Relaxed crystal structures

SrCrO2 (Amm2), relaxed in r2SCAN+U:
{"group": "Amm2", "cell": {"a": 3.963, "b": 3.481, "c": 24.884}, "sites": [["Sr", "2b", 0.5, 0, 0.5073], ["Sr", "2a", 0, 0, 0.744], ["Sr", "2a", 0, 0, 0.9027], ["Cr", "2a", 0, 0, 0.083], ["Cr", "2b", 0.5, 0, 0.1655], ["Cr", "2b", 0.5, 0, 0.3258], ["O", "2a", 0, 0, 0.0025], ["O", "2b", 0.5, 0, 0.0854], ["O", "2a", 0, 0, 0.1633], ["O", "2b", 0.5, 0, 0.2453], ["O", "2a", 0, 0, 0.325], ["O", "2b", 0.5, 0, 0.4065]]}

SrCrO2 (Amm2), relaxed in r2SCAN:
{"group": "Amm2", "cell": {"a": 3.944, "b": 3.482, "c": 24.808}, "sites": [["Sr", "2b", 0.5, 0, 0.5073], ["Sr", "2a", 0, 0, 0.7437], ["Sr", "2a", 0, 0, 0.9022], ["Cr", "2a", 0, 0, 0.083], ["Cr", "2b", 0.5, 0, 0.1653], ["Cr", "2b", 0.5, 0, 0.3253], ["O", "2a", 0, 0, 0.0026], ["O", "2b", 0.5, 0, 0.0855], ["O", "2a", 0, 0, 0.163], ["O", "2b", 0.5, 0, 0.2449], ["O", "2a", 0, 0, 0.3246], ["O", "2b", 0.5, 0, 0.4059]]}

SrCrO2 (Amm2), relaxed in r2SCAN+U:
{"group": "Amm2", "cell": {"a": 3.975, "b": 3.453, "c": 40.875}, "sites": [["Sr", "2b", 0.5, 0, 0.5045], ["Sr", "2a", 0, 0, 0.6488], ["Sr", "2a", 0, 0, 0.7469], ["Sr", "2a", 0, 0, 0.8445], ["Sr", "2a", 0, 0, 0.9408], ["Cr", "2a", 0, 0, 0.0507], ["Cr", "2b", 0.5, 0, 0.1008], ["Cr", "2b", 0.5, 0, 0.1981], ["Cr", "2b", 0.5, 0, 0.2958], ["Cr", "2b", 0.5, 0, 0.3939], ["O", "2a", 0, 0, 0.0017], ["O", "2b", 0.5, 0, 0.0521], ["O", "2a", 0, 0, 0.0995], ["O", "2b", 0.5, 0, 0.1494], ["O", "2a", 0, 0, 0.1979], ["O", "2b", 0.5, 0, 0.2469], ["O", "2a", 0, 0, 0.2958], ["O", "2b", 0.5, 0, 0.3447], ["O", "2a", 0, 0, 0.3937], ["O", "2b", 0.5, 0, 0.443]]}

Sr5Cr4O9 (Amm2), relaxed in r2SCAN+U:
{"group": "Amm2", "cell": {"a": 3.488, "b": 3.954, "c": 37.821}, "sites": [["Sr", "2b", 0.5, 0, 0.5048], ["Sr", "2b", 0.5, 0, 0.1606], ["Sr", "2b", 0.5, 0, 0.2652], ["Sr", "2a", 0, 0, 0.8336], ["Sr", "2a", 0, 0, 0.9361], ["Cr", "2a", 0, 0, 0.0546], ["Cr", "2a", 0, 0, 0.6089], ["Cr", "2a", 0, 0, 0.7144], ["Cr", "2b", 0.5, 0, 0.3849], ["O", "2a", 0, 0, 0.0017], ["O", "2a", 0, 0, 0.5562], ["O", "2a", 0, 0, 0.1075], ["O", "2a", 0, 0, 0.6615], ["O", "2a", 0, 0, 0.214], ["O", "2a", 0, 0, 0.7675], ["O", "2b", 0.5, 0, 0.3314], ["O", "2b", 0.5, 0, 0.8848], ["O", "2b", 0.5, 0, 0.4384]]}

Sr2CrO3 (Imm2), relaxed in r2SCAN+U:
{"group": "Imm2", "cell": {"a": 3.496, "b": 3.927, "c": 39.003}, "sites": [["Sr", "2a", 0, 0, 0.502], ["Sr", "2a", 0, 0, 0.6019], ["Sr", "2a", 0, 0, 0.1683], ["Sr", "2a", 0, 0, 0.2694], ["Sr", "2a", 0, 0, 0.3706], ["Sr", "2a", 0, 0, 0.9364], ["Cr", "2a", 0, 0, 0.0521], ["Cr", "2a", 0, 0, 0.7177], ["Cr", "2a", 0, 0, 0.821], ["O", "2a", 0, 0, 0.0002], ["O", "2b", 0, 0.5, 0.052], ["O", "2a", 0, 0, 0.104], ["O", "2a", 0, 0, 0.6661], ["O", "2b", 0, 0.5, 0.7179], ["O", "2a", 0, 0, 0.7693], ["O", "2b", 0, 0.5, 0.8209], ["O", "2a", 0, 0, 0.8725], ["O", "2a", 0, 0, 0.4364]]}
